Relaxed structures from a DFT study of Mg on Si's site at the 90° Shockley partial in Si (Fd-3m)

They can include metastable forms and reference structures, such as a clean host or a free molecule. Learned potentials proposed many of the starting structures, and made any amorphous part.

The defect in the dipole's cell (MgSi575), relaxed in r2SCAN:
576
Lattice="18.8602 -18.9094 0.0129 21.0645 18.9094 -0.0214 0 0 15.3992" pbc="T T T"
Si 19.638 -16.151 0.023
Si 21.826 -15.354 0.022
Si 15.069 -12.995 0.015
Si 21.733 -12.999 0.014
Si 17.291 -12.202 0.019
Si 23.916 -12.176 0.011
Si 10.552 -9.863 0.018
Si 17.262 -9.836 0.013
Si 23.884 -9.84 0.006
Si 19.488 -9.053 0.011
Si 19.52 -6.691 0.01
Si 28.295 -6.002 0.011
Si 8.258 -5.883 0.011
Si 15.071 -5.893 0.005
Si 21.748 -5.903 0.005
Si 28.311 -3.684 0.003
Si 34.756 -3.587 0.003
Si 8.183 -3.51 0.001
Si 15.169 -3.527 0.003
Si 21.858 -3.543 0.005
Si 3.674 -2.758 0.024
Si 17.444 -2.754 0.003
Si 17.747 -0.405 0.011
Si 36.642 -0.416 0.005
Si 1.082 0.397 0.039
Si 20.267 2.748 0.004
Si 33.998 2.718 0.015
Si 7.342 2.79 0.002
Si 13.748 2.895 0.015
Si 29.36 3.406 0.018
Si 22.52 3.54 0.003
Si 36.218 3.547 0.003
Si 15.957 3.607 0.005
Si 29.375 5.816 0.02
Si 16.017 5.942 0.007
Si 22.622 5.9 0.002
Si 31.616 6.645 0.003
Si 18.226 6.715 0.002
Si 24.867 6.673 0.005
Si 24.894 9.042 0.003
Si 18.244 9.062 0.006
Si 13.844 9.835 0.023
Si 27.129 9.827 0.014
Si 20.453 9.851 -0.001
Si 20.416 12.207 0
Si 27.102 12.204 0.003
Si 15.994 12.976 -0.001
Si 22.626 12.995 -0.002
Si 22.529 15.353 0
Si 18.074 16.14 0.006
Si 30.464 -2.935 0.061
Si 3.348 -0.399 0.086
Si 7.631 0.427 0.074
Si 13.809 12.171 0.05
Si 13.351 0.614 0.262
Mg 31.073 -0.504 0.47
Si 11.138 0.617 1.255
Si 11.719 -3.423 1.806
Si 10.581 2.868 1.759
Si 16.32 -16.139 1.945
Si 18.523 -15.343 1.948
Si 18.424 -12.986 1.941
Si 25.026 -12.96 1.923
Si 13.906 -12.247 1.943
Si 20.631 -12.199 1.937
Si 13.896 -9.856 1.931
Si 20.597 -9.842 1.933
Si 27.188 -9.819 1.904
Si 16.136 -9.058 1.94
Si 29.407 -9.091 1.925
Si 9.432 -9.04 1.943
Si 22.805 -9.046 1.933
Si 29.399 -6.769 1.928
Si 16.168 -6.682 1.94
Si 22.833 -6.695 1.93
Si 9.435 -6.636 1.931
Si 18.415 -5.905 1.935
Si 25.049 -5.919 1.92
Si 11.687 -5.822 1.87
Si 25.139 -3.565 1.924
Si 18.52 -3.542 1.937
Si 20.773 -2.752 1.925
Si 27.364 -2.821 1.943
Si 14.057 -2.699 1.907
Si 27.777 -0.478 1.876
Si 33.353 -0.509 1.926
Si 21.063 -0.401 1.908
Si 23.344 0.382 1.855
Si 37.697 0.41 1.921
Si 23.635 2.733 1.913
Si 4.077 2.76 1.936
Si 16.971 2.757 1.933
Si 32.765 3.402 1.947
Si 19.197 3.548 1.929
Si 25.932 3.477 1.907
Si 6.229 3.607 1.906
Si 12.715 3.731 1.919
Si 32.731 5.814 1.93
Si 19.298 5.904 1.926
Si 25.997 5.858 1.917
Si 12.736 6.038 1.927
Si 14.95 6.742 1.931
Si 21.523 6.697 1.924
Si 8.345 6.767 1.862
Si 28.269 9.026 1.935
Si 14.95 9.071 1.94
Si 21.554 9.058 1.925
Si 23.78 9.845 1.924
Si 17.147 9.859 1.926
Si 17.104 12.204 1.925
Si 23.753 12.21 1.925
Si 19.3 12.992 1.925
Si 25.976 13.008 1.927
Si 19.196 15.343 1.922
Si 21.385 16.145 1.921
Si 21.072 18.504 1.928
Si 31.583 -5.962 2.006
Si 31.502 -3.621 2.026
Si 4.83 -3.535 1.952
Si 33.696 -2.821 1.96
Si 7.055 -2.706 1.958
Si 14.532 -0.372 2.007
Si 4.48 0.414 2.005
Si 16.751 0.403 1.956
Si 30.445 2.629 2.012
Si 28.258 6.624 1.952
Si 6.793 -0.34 2.109
Si 29.926 0.347 2.612
Si 11.236 -0.341 3.462
Si 26.585 0.336 3.746
Si 9.471 3.682 3.695
Si 26.091 -9.071 3.837
Si 12.777 -9.028 3.848
Si 26.093 -6.743 3.848
Si 12.792 -6.629 3.825
Si 21.847 -3.551 3.847
Si 24.075 -2.766 3.842
Si 10.658 -2.648 3.754
Si 24.339 -0.417 3.803
Si 36.642 -0.407 3.84
Si 34.379 0.394 3.809
Si 20.277 2.749 3.848
Si 13.688 2.783 3.825
Si 22.53 3.537 3.835
Si 22.632 5.902 3.841
Si 9.452 6.006 3.763
Si 18.208 6.693 3.848
Si 24.88 6.679 3.836
Si 11.645 6.771 3.849
Si 18.234 9.045 3.846
Si 24.911 9.056 3.842
Si 20.443 9.84 3.85
Si 27.15 9.859 3.85
Si 20.408 12.196 3.848
Si 27.145 12.252 3.846
Si 22.616 12.986 3.847
Si 22.512 15.343 3.844
Si 18.093 16.145 3.847
Si 19.647 -16.144 3.873
Si 21.834 -15.342 3.872
Si 15.077 -12.994 3.865
Si 21.736 -12.992 3.863
Si 17.298 -12.203 3.865
Si 23.928 -12.195 3.857
Si 10.548 -9.866 3.865
Si 23.891 -9.852 3.854
Si 17.266 -9.841 3.861
Si 19.49 -9.057 3.858
Si 19.521 -6.698 3.855
Si 28.31 -6.042 3.854
Si 15.054 -5.868 3.863
Si 21.745 -5.906 3.853
Si 8.321 -5.803 3.864
Si 28.323 -3.733 3.869
Si 34.789 -3.602 3.881
Si 15.127 -3.491 3.868
Si 8.309 -3.388 3.855
Si 3.65 -2.765 3.866
Si 17.421 -2.742 3.862
Si 3.331 -0.405 3.872
Si 17.727 -0.393 3.915
Si 1.096 0.405 3.852
Si 13.434 0.426 3.899
Si 20 0.397 3.861
Si 27.006 2.676 3.864
Si 34.015 2.74 3.861
Si 7.298 2.891 3.857
Si 15.905 3.555 3.853
Si 36.233 3.554 3.85
Si 29.366 5.815 3.904
Si 15.994 5.908 3.854
Si 31.613 6.639 3.86
Si 11.638 9.091 3.855
Si 13.852 9.826 3.868
Si 13.829 12.153 3.889
Si 16.011 12.964 3.864
Si 30.451 -2.85 4.019
Si 29.341 3.399 3.958
Si 7.707 0.602 4.124
Si 29.876 -0.637 4.728
Si 9.91 0.607 5.125
Si 27.643 -0.628 5.581
Si 10.449 2.85 5.627
Si 11.708 -3.433 5.739
Si 23.315 0.4 5.744
Si 8.359 6.746 5.713
Si 16.313 -16.148 5.801
Si 18.518 -15.351 5.801
Si 18.418 -12.993 5.794
Si 25.025 -12.946 5.795
Si 13.946 -12.199 5.789
Si 20.626 -12.206 5.791
Si 20.588 -9.852 5.786
Si 13.916 -9.824 5.773
Si 27.195 -9.83 5.757
Si 22.795 -9.063 5.779
Si 29.401 -9.068 5.791
Si 9.428 -9.045 5.79
Si 16.152 -9.044 5.783
Si 16.18 -6.677 5.778
Si 22.812 -6.718 5.78
Si 29.399 -6.746 5.799
Si 9.431 -6.644 5.787
Si 25.022 -5.952 5.773
Si 31.602 -6 5.832
Si 18.424 -5.903 5.779
Si 11.679 -5.83 5.764
Si 4.814 -3.55 5.781
Si 25.073 -3.619 5.777
Si 18.531 -3.545 5.775
Si 27.279 -2.915 5.775
Si 20.78 -2.75 5.772
Si 33.706 -2.793 5.8
Si 7.025 -2.709 5.771
Si 14.017 -2.694 5.816
Si 21.073 -0.401 5.773
Si 33.447 -0.428 5.769
Si 4.32 0.408 5.823
Si 16.594 0.407 5.84
Si 37.742 0.406 5.754
Si 16.959 2.75 5.779
Si 23.605 2.749 5.769
Si 4.082 2.772 5.785
Si 19.193 3.541 5.77
Si 25.882 3.517 5.763
Si 32.867 3.524 5.806
Si 6.238 3.629 5.801
Si 12.662 3.583 5.752
Si 12.706 5.927 5.759
Si 19.296 5.901 5.771
Si 25.976 5.886 5.77
Si 32.788 5.894 5.784
Si 14.917 6.698 5.778
Si 21.525 6.688 5.767
Si 28.23 6.659 5.798
Si 14.935 9.039 5.789
Si 21.554 9.048 5.77
Si 28.258 9.048 5.78
Si 17.143 9.82 5.774
Si 23.78 9.832 5.768
Si 17.117 12.163 5.773
Si 23.748 12.198 5.767
Si 19.304 12.986 5.775
Si 25.968 12.996 5.767
Si 19.208 15.342 5.772
Si 21.399 16.145 5.773
Si 21.131 18.511 5.769
Si 31.578 -3.674 5.882
Si 6.528 -0.374 5.882
Si 14.27 -0.333 5.944
Si 30.646 2.685 5.889
Si 31.278 0.391 6.243
Si 9.813 -0.373 7.311
Si 26.71 0.34 7.548
Si 10.406 -2.68 7.597
Si 24.413 -0.409 7.638
Si 9.467 3.673 7.587
Si 9.444 5.995 7.639
Si 19.651 -16.147 7.726
Si 21.837 -15.346 7.723
Si 15.075 -12.992 7.72
Si 21.743 -12.989 7.715
Si 17.296 -12.199 7.72
Si 23.927 -12.162 7.712
Si 10.548 -9.859 7.719
Si 17.263 -9.834 7.714
Si 23.9 -9.821 7.707
Si 19.488 -9.051 7.711
Si 12.784 -9.048 7.699
Si 26.107 -9.041 7.683
Si 12.813 -6.663 7.675
Si 19.516 -6.691 7.709
Si 26.127 -6.701 7.696
Si 8.256 -5.881 7.71
Si 15.069 -5.893 7.704
Si 21.743 -5.903 7.705
Si 28.341 -5.937 7.719
Si 28.385 -3.591 7.728
Si 34.81 -3.634 7.697
Si 8.182 -3.508 7.7
Si 15.167 -3.527 7.702
Si 21.843 -3.544 7.705
Si 3.677 -2.759 7.723
Si 17.441 -2.753 7.701
Si 24.074 -2.756 7.696
Si 17.746 -0.404 7.707
Si 36.738 -0.41 7.692
Si 1.111 0.401 7.746
Si 19.987 0.399 7.685
Si 34.527 0.369 7.661
Si 20.263 2.75 7.699
Si 27.016 2.695 7.661
Si 34.023 2.708 7.731
Si 7.341 2.789 7.702
Si 13.749 2.893 7.713
Si 29.328 3.439 7.732
Si 22.513 3.542 7.696
Si 15.959 3.604 7.702
Si 36.232 3.553 7.715
Si 29.359 5.836 7.714
Si 16.019 5.939 7.701
Si 22.618 5.901 7.698
Si 31.608 6.65 7.704
Si 11.648 6.736 7.679
Si 18.229 6.712 7.7
Si 24.863 6.674 7.698
Si 24.891 9.043 7.699
Si 11.645 9.058 7.686
Si 18.247 9.058 7.703
Si 13.85 9.822 7.716
Si 20.456 9.847 7.697
Si 27.124 9.834 7.704
Si 13.827 12.155 7.745
Si 20.421 12.202 7.699
Si 27.098 12.209 7.697
Si 16.02 12.941 7.693
Si 22.63 12.991 7.697
Si 22.532 15.35 7.698
Si 18.106 16.134 7.699
Si 30.6 -2.85 7.843
Si 3.365 -0.398 7.789
Si 7.627 0.426 7.774
Si 13.354 0.611 7.961
Si 31.161 -0.613 8.389
Si 11.14 0.614 8.953
Si 33.35 -0.608 9.419
Si 11.72 -3.42 9.506
Si 10.582 2.865 9.458
Si 16.334 -16.143 9.649
Si 18.532 -15.342 9.649
Si 18.427 -12.986 9.641
Si 25.025 -12.963 9.623
Si 13.897 -12.253 9.641
Si 20.633 -12.197 9.637
Si 13.892 -9.86 9.631
Si 20.597 -9.842 9.632
Si 27.186 -9.825 9.603
Si 16.132 -9.061 9.639
Si 29.404 -9.103 9.621
Si 9.429 -9.033 9.643
Si 22.805 -9.044 9.632
Si 29.399 -6.785 9.626
Si 16.164 -6.684 9.64
Si 22.83 -6.694 9.628
Si 9.434 -6.631 9.63
Si 18.41 -5.906 9.635
Si 25.044 -5.914 9.619
Si 11.686 -5.819 9.569
Si 25.13 -3.563 9.619
Si 18.512 -3.542 9.637
Si 33.748 -2.903 9.64
Si 20.761 -2.751 9.626
Si 27.344 -2.792 9.645
Si 14.058 -2.697 9.607
Si 21.038 -0.399 9.613
Si 27.572 -0.435 9.557
Si 23.303 0.393 9.568
Si 37.739 0.408 9.628
Si 23.617 2.741 9.613
Si 4.078 2.759 9.638
Si 16.972 2.758 9.634
Si 32.73 3.384 9.638
Si 19.2 3.548 9.631
Si 25.908 3.494 9.609
Si 6.229 3.605 9.607
Si 12.716 3.727 9.618
Si 32.72 5.802 9.624
Si 19.299 5.904 9.628
Si 25.986 5.871 9.616
Si 12.739 6.034 9.626
Si 14.954 6.733 9.627
Si 21.525 6.695 9.626
Si 28.242 6.654 9.642
Si 8.343 6.762 9.56
Si 28.262 9.046 9.627
Si 14.958 9.058 9.635
Si 21.554 9.056 9.627
Si 17.153 9.848 9.629
Si 23.78 9.842 9.626
Si 17.116 12.192 9.632
Si 23.752 12.208 9.627
Si 19.309 12.986 9.625
Si 25.976 13.006 9.628
Si 19.208 15.336 9.625
Si 21.394 16.141 9.623
Si 21.1 18.502 9.632
Si 31.592 -6.023 9.706
Si 4.828 -3.536 9.654
Si 7.053 -2.707 9.659
Si 14.538 -0.371 9.708
Si 4.479 0.412 9.714
Si 16.758 0.403 9.659
Si 30.373 2.648 9.71
Si 31.575 -3.701 9.768
Si 6.792 -0.341 9.813
Si 29.756 0.342 9.952
Si 11.238 -0.341 11.162
Si 34.31 0.344 11.405
Si 9.471 3.678 11.394
Si 26.087 -9.076 11.534
Si 12.777 -9.025 11.547
Si 26.088 -6.749 11.542
Si 12.792 -6.627 11.524
Si 28.302 -6.046 11.543
Si 28.324 -3.739 11.546
Si 21.84 -3.55 11.544
Si 24.063 -2.76 11.537
Si 10.658 -2.647 11.454
Si 24.298 -0.405 11.519
Si 36.599 -0.415 11.49
Si 26.517 0.363 11.474
Si 33.995 2.706 11.533
Si 13.69 2.784 11.526
Si 22.53 3.538 11.546
Si 36.215 3.536 11.538
Si 22.632 5.903 11.548
Si 9.452 6.002 11.461
Si 24.879 6.68 11.545
Si 11.645 6.766 11.547
Si 24.91 9.057 11.547
Si 27.144 12.252 11.549
Si 18.099 16.143 11.547
Si 19.648 -16.148 11.576
Si 21.833 -15.345 11.573
Si 15.069 -13.007 11.559
Si 21.733 -12.995 11.563
Si 17.291 -12.211 11.562
Si 23.926 -12.198 11.556
Si 10.548 -9.864 11.562
Si 23.888 -9.856 11.552
Si 17.263 -9.846 11.559
Si 19.487 -9.06 11.556
Si 19.518 -6.7 11.553
Si 15.054 -5.866 11.563
Si 21.74 -5.906 11.55
Si 8.32 -5.803 11.566
Si 34.802 -3.609 11.597
Si 15.128 -3.489 11.569
Si 8.308 -3.388 11.556
Si 3.648 -2.768 11.571
Si 17.422 -2.74 11.566
Si 3.326 -0.408 11.584
Si 17.73 -0.391 11.624
Si 1.088 0.401 11.57
Si 13.436 0.426 11.6
Si 20.004 0.397 11.578
Si 20.278 2.749 11.554
Si 26.984 2.7 11.563
Si 7.298 2.889 11.557
Si 29.302 3.478 11.626
Si 15.907 3.556 11.555
Si 15.995 5.908 11.557
Si 29.346 5.857 11.588
Si 31.608 6.644 11.553
Si 18.209 6.693 11.553
Si 18.233 9.045 11.555
Si 11.639 9.084 11.551
Si 13.86 9.801 11.565
Si 20.443 9.839 11.554
Si 27.15 9.859 11.555
Si 13.843 12.118 11.589
Si 20.407 12.196 11.555
Si 16.014 12.957 11.565
Si 22.615 12.984 11.551
Si 22.51 15.341 11.551
Si 30.462 -2.882 11.689
Si 7.707 0.6 11.827
Si 29.896 -0.621 12.111
Si 9.911 0.607 12.825
Si 27.723 -0.633 13.202
Si 10.449 2.851 13.328
Si 11.709 -3.432 13.439
Si 27.28 -2.911 13.448
Si 33.393 -0.409 13.4
Si 37.658 0.391 13.445
Si 8.357 6.741 13.41
Si 16.296 -16.155 13.491
Si 18.505 -15.359 13.496
Si 18.41 -13 13.492
Si 25.022 -12.95 13.494
Si 13.946 -12.196 13.482
Si 20.619 -12.212 13.489
Si 20.583 -9.856 13.484
Si 13.918 -9.822 13.47
Si 27.191 -9.837 13.453
Si 22.79 -9.066 13.476
Si 29.397 -9.075 13.484
Si 9.43 -9.047 13.49
Si 16.153 -9.043 13.481
Si 29.39 -6.755 13.488
Si 16.182 -6.676 13.477
Si 22.809 -6.72 13.475
Si 9.433 -6.645 13.487
Si 25.018 -5.953 13.466
Si 31.602 -6.025 13.511
Si 18.427 -5.903 13.479
Si 11.68 -5.83 13.464
Si 4.814 -3.553 13.485
Si 25.075 -3.616 13.46
Si 18.535 -3.544 13.478
Si 20.786 -2.75 13.477
Si 33.656 -2.78 13.482
Si 7.024 -2.71 13.473
Si 14.018 -2.693 13.517
Si 21.086 -0.402 13.495
Si 4.319 0.406 13.528
Si 16.593 0.409 13.545
Si 23.335 0.396 13.483
Si 23.613 2.748 13.48
Si 30.621 2.749 13.492
Si 4.08 2.77 13.486
Si 16.959 2.751 13.483
Si 19.194 3.541 13.475
Si 25.889 3.517 13.481
Si 32.859 3.527 13.477
Si 6.237 3.626 13.5
Si 12.662 3.584 13.453
Si 12.705 5.93 13.46
Si 19.297 5.901 13.476
Si 25.98 5.886 13.479
Si 32.792 5.895 13.475
Si 14.917 6.699 13.483
Si 21.526 6.688 13.473
Si 28.234 6.66 13.508
Si 14.933 9.039 13.498
Si 21.554 9.049 13.475
Si 28.259 9.047 13.488
Si 17.138 9.829 13.482
Si 23.78 9.832 13.473
Si 17.105 12.174 13.486
Si 23.748 12.198 13.472
Si 19.295 12.992 13.479
Si 25.969 12.993 13.472
Si 19.196 15.349 13.48
Si 21.389 16.146 13.479
Si 21.077 18.506 13.471
Si 31.543 -3.712 13.57
Si 6.528 -0.375 13.586
Si 14.27 -0.332 13.646
Si 31.234 0.491 13.576
Si 9.815 -0.373 15.011
Si 26.863 0.307 15.248
Si 10.407 -2.681 15.297
Si 24.507 -0.423 15.347
Si 9.467 3.675 15.287
Si 9.443 5.998 15.339
Si 26.088 -9.071 15.38
Si 12.787 -9.049 15.398
Si 12.815 -6.664 15.375
Si 26.092 -6.743 15.391
Si 24.096 -2.759 15.393
Si 19.989 0.398 15.393
Si 34.384 0.365 15.38
Si 27.052 2.675 15.364
Si 11.646 6.742 15.38
Si 11.641 9.065 15.386
